Relaxed structures from a DFT study of the etch step *RuO + *Cl → RuOCl(g) (the Ru is an adatom, and takes Cl from the terrace) on Ru(0001) with 1.0 Cl per nm² on its terrace

They can include metastable forms and reference structures, such as a clean host or a free molecule. Learned potentials proposed many of the starting structures, and made any amorphous part.

A slab (1 Cl, 1 O and 65 Ru atoms), relaxed in r2SCAN+rVV10 with the first 32 atoms held:
67
Lattice="10.788 0 0 -5.394 9.3427 0 0 0 22.5" pbc="T T F"
Ru 0 1.557 6
Ru 2.697 1.557 6
Ru 5.394 1.557 6
Ru 8.091 1.557 6
Ru -1.348 3.893 6
Ru 1.349 3.893 6
Ru 4.046 3.893 6
Ru 6.743 3.893 6
Ru -2.697 6.229 6
Ru 0 6.229 6
Ru 2.697 6.229 6
Ru 5.394 6.229 6
Ru -4.045 8.564 6
Ru -1.348 8.564 6
Ru 1.349 8.564 6
Ru 4.046 8.564 6
Ru 1.349 0.779 8.126
Ru 4.045 0.779 8.126
Ru 6.743 0.779 8.126
Ru 9.44 0.779 8.126
Ru 0 3.114 8.126
Ru 2.697 3.114 8.126
Ru 5.394 3.114 8.126
Ru 8.091 3.114 8.126
Ru -1.348 5.45 8.126
Ru 1.349 5.45 8.126
Ru 4.046 5.45 8.126
Ru 6.743 5.45 8.126
Ru -2.697 7.786 8.126
Ru 0 7.786 8.126
Ru 2.697 7.786 8.126
Ru 5.394 7.786 8.126
Ru 2.698 1.552 10.245
Ru 5.384 1.56 10.248
Ru -1.353 3.896 10.25
Ru 1.345 3.9 10.242
Ru 2.694 6.229 10.24
Ru 5.389 6.227 10.244
Ru -4.05 8.569 10.247
Ru -0.002 1.555 10.252
Ru 8.09 1.563 10.258
Ru 4.046 3.898 10.259
Ru 6.742 3.89 10.251
Ru -2.687 6.231 10.257
Ru -0.007 6.234 10.262
Ru -1.341 8.566 10.263
Ru 1.346 8.56 10.254
Ru 4.035 8.566 10.256
Ru 1.342 0.812 12.298
Ru 4.051 0.787 12.311
Ru 6.739 0.78 12.304
Ru 9.427 0.79 12.298
Ru -0.004 3.116 12.302
Ru 2.588 3.059 12.345
Ru 8.093 3.102 12.306
Ru -1.321 5.426 12.299
Ru 1.341 5.454 12.312
Ru 4.017 5.53 12.349
Ru 6.761 5.459 12.319
Ru -2.702 7.79 12.314
Ru 0.016 7.79 12.301
Ru 2.683 7.783 12.303
Ru 5.392 7.78 12.32
Ru 5.482 3.056 12.356
Ru 4.016 3.874 14.112
Cl -4.014 7.05 14.239
O 3.992 3.9 15.79

A slab (1 Cl, 1 O and 65 Ru atoms), relaxed in r2SCAN+rVV10 with the first 32 atoms held:
67
Lattice="10.788 0 0 -5.394 9.3427 0 0 0 22.5" pbc="T T F"
Ru 0 1.557 6
Ru 2.697 1.557 6
Ru 5.394 1.557 6
Ru 8.091 1.557 6
Ru -1.348 3.893 6
Ru 1.349 3.893 6
Ru 4.046 3.893 6
Ru 6.743 3.893 6
Ru -2.697 6.229 6
Ru 0 6.229 6
Ru 2.697 6.229 6
Ru 5.394 6.229 6
Ru -4.045 8.564 6
Ru -1.348 8.564 6
Ru 1.349 8.564 6
Ru 4.046 8.564 6
Ru 1.349 0.779 8.126
Ru 4.045 0.779 8.126
Ru 6.743 0.779 8.126
Ru 9.44 0.779 8.126
Ru 0 3.114 8.126
Ru 2.697 3.114 8.126
Ru 5.394 3.114 8.126
Ru 8.091 3.114 8.126
Ru -1.348 5.45 8.126
Ru 1.349 5.45 8.126
Ru 4.046 5.45 8.126
Ru 6.743 5.45 8.126
Ru -2.697 7.786 8.126
Ru 0 7.786 8.126
Ru 2.697 7.786 8.126
Ru 5.394 7.786 8.126
Ru -0.003 1.554 10.245
Ru 5.388 1.556 10.239
Ru 2.69 6.234 10.228
Ru 5.392 6.227 10.246
Ru 2.692 1.566 10.266
Ru 8.089 1.56 10.252
Ru -1.351 3.896 10.256
Ru 1.353 3.885 10.261
Ru 4.038 3.896 10.264
Ru 6.743 3.888 10.256
Ru -2.688 6.229 10.25
Ru -0.011 6.232 10.259
Ru -4.049 8.571 10.254
Ru -1.344 8.563 10.26
Ru 1.35 8.563 10.251
Ru 4.035 8.564 10.252
Ru 1.328 0.794 12.294
Ru 4.055 0.751 12.294
Ru 6.732 0.786 12.306
Ru 9.427 0.786 12.294
Ru -0.024 3.114 12.299
Ru 8.095 3.1 12.307
Ru -1.321 5.423 12.298
Ru 1.309 5.473 12.295
Ru 6.754 5.456 12.342
Ru -2.7 7.791 12.312
Ru 0.023 7.794 12.299
Ru 2.69 7.773 12.302
Ru 5.387 7.786 12.323
Ru 2.571 3.047 12.394
Ru 5.547 3.02 12.361
Ru 4.023 5.599 12.357
Ru 4.232 4.007 14.042
Cl -4.014 7.038 14.247
O 2.672 3.102 14.372

A slab (1 Cl, 1 O and 65 Ru atoms), relaxed in r2SCAN+rVV10 with the first 32 atoms held:
67
Lattice="10.788 0 0 -5.394 9.3427 0 0 0 22.5" pbc="T T F"
Ru 0 1.557 6
Ru 2.697 1.557 6
Ru 5.394 1.557 6
Ru 8.091 1.557 6
Ru -1.348 3.893 6
Ru 1.349 3.893 6
Ru 4.046 3.893 6
Ru 6.743 3.893 6
Ru -2.697 6.229 6
Ru 0 6.229 6
Ru 2.697 6.229 6
Ru 5.394 6.229 6
Ru -4.045 8.564 6
Ru -1.348 8.564 6
Ru 1.349 8.564 6
Ru 4.046 8.564 6
Ru 1.349 0.779 8.126
Ru 4.045 0.779 8.126
Ru 6.743 0.779 8.126
Ru 9.44 0.779 8.126
Ru 0 3.114 8.126
Ru 2.697 3.114 8.126
Ru 5.394 3.114 8.126
Ru 8.091 3.114 8.126
Ru -1.348 5.45 8.126
Ru 1.349 5.45 8.126
Ru 4.046 5.45 8.126
Ru 6.743 5.45 8.126
Ru -2.697 7.786 8.126
Ru 0 7.786 8.126
Ru 2.697 7.786 8.126
Ru 5.394 7.786 8.126
Ru 5.387 1.552 10.246
Ru 8.088 1.562 10.246
Ru -1.351 3.892 10.25
Ru 1.342 3.892 10.243
Ru 6.742 3.899 10.232
Ru 1.345 8.571 10.249
Ru -0.004 1.564 10.254
Ru 2.706 1.558 10.25
Ru 4.04 3.903 10.263
Ru -2.693 6.234 10.261
Ru -0.013 6.231 10.251
Ru 2.708 6.228 10.26
Ru 5.381 6.231 10.264
Ru -4.05 8.562 10.258
Ru -1.36 8.564 10.254
Ru 4.049 8.572 10.251
Ru 1.35 0.786 12.304
Ru 4.035 0.784 12.322
Ru 6.746 0.818 12.297
Ru 9.44 0.799 12.296
Ru 0.003 3.103 12.303
Ru 8.076 3.115 12.304
Ru -1.378 5.422 12.296
Ru 1.311 5.469 12.303
Ru 6.776 5.475 12.295
Ru -2.718 7.795 12.297
Ru -0.004 7.791 12.309
Ru 2.683 7.803 12.311
Ru 5.411 7.807 12.301
Ru 2.562 3.02 12.372
Ru 5.53 3.02 12.365
Ru 4.062 5.581 12.39
Ru 4.067 3.67 14.054
Cl 1.316 7.025 14.231
O 4.141 5.475 14.362

A molecule (1 Cl, 1 O and 1 Ru atoms, net moment 1 μB), relaxed in r2SCAN+rVV10:
3
pbc="F F F"
Ru -0.316 0.2 0.355
O -0.383 1.541 -0.587
Cl 0.699 -1.741 0.232

A slab (1 Cl, 1 O and 65 Ru atoms), relaxed in r2SCAN+rVV10 with the first 32 atoms held:
67
Lattice="10.788 0 0 -5.394 9.3427 0 0 0 22.5" pbc="T T F"
Ru 0 1.557 6
Ru 2.697 1.557 6
Ru 5.394 1.557 6
Ru 8.091 1.557 6
Ru -1.348 3.893 6
Ru 1.349 3.893 6
Ru 4.046 3.893 6
Ru 6.743 3.893 6
Ru -2.697 6.229 6
Ru 0 6.229 6
Ru 2.697 6.229 6
Ru 5.394 6.229 6
Ru -4.045 8.564 6
Ru -1.348 8.564 6
Ru 1.349 8.564 6
Ru 4.046 8.564 6
Ru 1.349 0.779 8.126
Ru 4.045 0.779 8.126
Ru 6.743 0.779 8.126
Ru 9.44 0.779 8.126
Ru 0 3.114 8.126
Ru 2.697 3.114 8.126
Ru 5.394 3.114 8.126
Ru 8.091 3.114 8.126
Ru -1.348 5.45 8.126
Ru 1.349 5.45 8.126
Ru 4.046 5.45 8.126
Ru 6.743 5.45 8.126
Ru -2.697 7.786 8.126
Ru 0 7.786 8.126
Ru 2.697 7.786 8.126
Ru 5.394 7.786 8.126
Ru 8.089 1.554 10.25
Ru -2.7 6.223 10.242
Ru -0.014 6.233 10.229
Ru 5.402 6.233 10.229
Ru -0.003 1.555 10.255
Ru 2.695 1.552 10.26
Ru 5.391 1.555 10.255
Ru -1.346 3.894 10.253
Ru 1.346 3.893 10.262
Ru 4.044 3.893 10.261
Ru 6.736 3.894 10.252
Ru 2.693 6.236 10.252
Ru -4.042 8.57 10.261
Ru -1.355 8.571 10.261
Ru 1.36 8.562 10.262
Ru 4.031 8.561 10.262
Ru 1.335 0.76 12.298
Ru 4.052 0.757 12.298
Ru 6.736 0.787 12.303
Ru 9.439 0.788 12.303
Ru -0.039 3.108 12.305
Ru 5.428 3.11 12.305
Ru 8.088 3.116 12.299
Ru -1.33 5.45 12.299
Ru 1.185 5.382 12.342
Ru 4.202 5.382 12.343
Ru 6.717 5.449 12.299
Ru -2.699 7.766 12.299
Ru -0.035 7.81 12.294
Ru 5.426 7.81 12.293
Ru 2.693 3.098 12.371
Ru 2.695 7.875 12.418
Ru 2.693 5.759 14.107
O 2.693 7.589 14.345
Cl 2.695 3.498 14.811

A slab (1 Cl, 1 O and 65 Ru atoms), relaxed in r2SCAN+rVV10 with the first 32 atoms held:
67
Lattice="10.788 0 0 -5.394 9.3427 0 0 0 22.5" pbc="T T F"
Ru 0 1.557 6
Ru 2.697 1.557 6
Ru 5.394 1.557 6
Ru 8.091 1.557 6
Ru -1.348 3.893 6
Ru 1.349 3.893 6
Ru 4.046 3.893 6
Ru 6.743 3.893 6
Ru -2.697 6.229 6
Ru 0 6.229 6
Ru 2.697 6.229 6
Ru 5.394 6.229 6
Ru -4.045 8.564 6
Ru -1.348 8.564 6
Ru 1.349 8.564 6
Ru 4.046 8.564 6
Ru 1.349 0.779 8.126
Ru 4.045 0.779 8.126
Ru 6.743 0.779 8.126
Ru 9.44 0.779 8.126
Ru 0 3.114 8.126
Ru 2.697 3.114 8.126
Ru 5.394 3.114 8.126
Ru 8.091 3.114 8.126
Ru -1.348 5.45 8.126
Ru 1.349 5.45 8.126
Ru 4.046 5.45 8.126
Ru 6.743 5.45 8.126
Ru -2.697 7.786 8.126
Ru 0 7.786 8.126
Ru 2.697 7.786 8.126
Ru 5.394 7.786 8.126
Ru 2.697 1.536 10.216
Ru 5.412 6.239 10.216
Ru -4.056 8.57 10.239
Ru -0.002 1.562 10.252
Ru 5.389 1.57 10.264
Ru 8.087 1.56 10.251
Ru -1.358 3.898 10.256
Ru 1.349 3.905 10.276
Ru 4.035 3.899 10.259
Ru 6.729 3.891 10.264
Ru -2.696 6.231 10.259
Ru -0.006 6.232 10.252
Ru 2.686 6.222 10.276
Ru -1.35 8.562 10.259
Ru 1.339 8.57 10.256
Ru 4.04 8.564 10.252
Ru 4.038 0.749 12.293
Ru 1.356 0.796 12.293
Ru 6.742 0.778 12.297
Ru 9.431 0.783 12.298
Ru 2.588 2.973 12.348
Ru -0.043 3.089 12.305
Ru 8.091 3.115 12.297
Ru -1.367 5.45 12.299
Ru 6.764 5.471 12.293
Ru 4.113 5.615 12.348
Ru -2.719 7.798 12.296
Ru -0.009 7.801 12.299
Ru 2.697 7.835 12.305
Ru 5.382 7.77 12.293
Ru 5.41 3.104 12.386
Ru 1.292 5.483 12.437
Ru 3.205 4.378 14.123
O 1.622 5.292 14.353
Cl 5.14 3.261 14.826

A slab (1 Cl, 1 O and 65 Ru atoms), relaxed in r2SCAN+rVV10 with the first 32 atoms held:
67
Lattice="10.788 0 0 -5.394 9.3427 0 0 0 22.5" pbc="T T F"
Ru 0 1.557 6
Ru 2.697 1.557 6
Ru 5.394 1.557 6
Ru 8.091 1.557 6
Ru -1.348 3.893 6
Ru 1.349 3.893 6
Ru 4.046 3.893 6
Ru 6.743 3.893 6
Ru -2.697 6.229 6
Ru 0 6.229 6
Ru 2.697 6.229 6
Ru 5.394 6.229 6
Ru -4.045 8.564 6
Ru -1.348 8.564 6
Ru 1.349 8.564 6
Ru 4.046 8.564 6
Ru 1.349 0.779 8.126
Ru 4.045 0.779 8.126
Ru 6.743 0.779 8.126
Ru 9.44 0.779 8.126
Ru 0 3.114 8.126
Ru 2.697 3.114 8.126
Ru 5.394 3.114 8.126
Ru 8.091 3.114 8.126
Ru -1.348 5.45 8.126
Ru 1.349 5.45 8.126
Ru 4.046 5.45 8.126
Ru 6.743 5.45 8.126
Ru -2.697 7.786 8.126
Ru 0 7.786 8.126
Ru 2.697 7.786 8.126
Ru 5.394 7.786 8.126
Ru -0.007 1.556 10.245
Ru -1.349 3.896 10.247
Ru 1.348 3.875 10.238
Ru -2.708 6.228 10.246
Ru -0.025 6.25 10.236
Ru 5.392 6.241 10.24
Ru 4.048 8.564 10.25
Ru 2.697 1.563 10.265
Ru 5.384 1.554 10.26
Ru 8.091 1.556 10.252
Ru 4.044 3.911 10.255
Ru 6.734 3.895 10.254
Ru 2.701 6.225 10.252
Ru -4.037 8.576 10.259
Ru -1.357 8.576 10.263
Ru 1.351 8.559 10.267
Ru 9.416 0.742 12.302
Ru 1.348 0.809 12.299
Ru 4.034 0.791 12.306
Ru 6.774 0.79 12.3
Ru -0.019 3.111 12.296
Ru 5.427 3.085 12.301
Ru 8.093 3.117 12.293
Ru -1.387 5.435 12.295
Ru 1.15 5.365 12.299
Ru 6.718 5.453 12.298
Ru -2.722 7.782 12.299
Ru 5.427 7.799 12.295
Ru 2.723 7.877 12.346
Ru 2.716 3.163 12.398
Ru 4.138 5.422 12.427
Ru -0.009 7.823 12.36
O 3.386 4.464 13.977
Ru 2.297 6.091 14.116
Cl 0.59 7.6 14.785
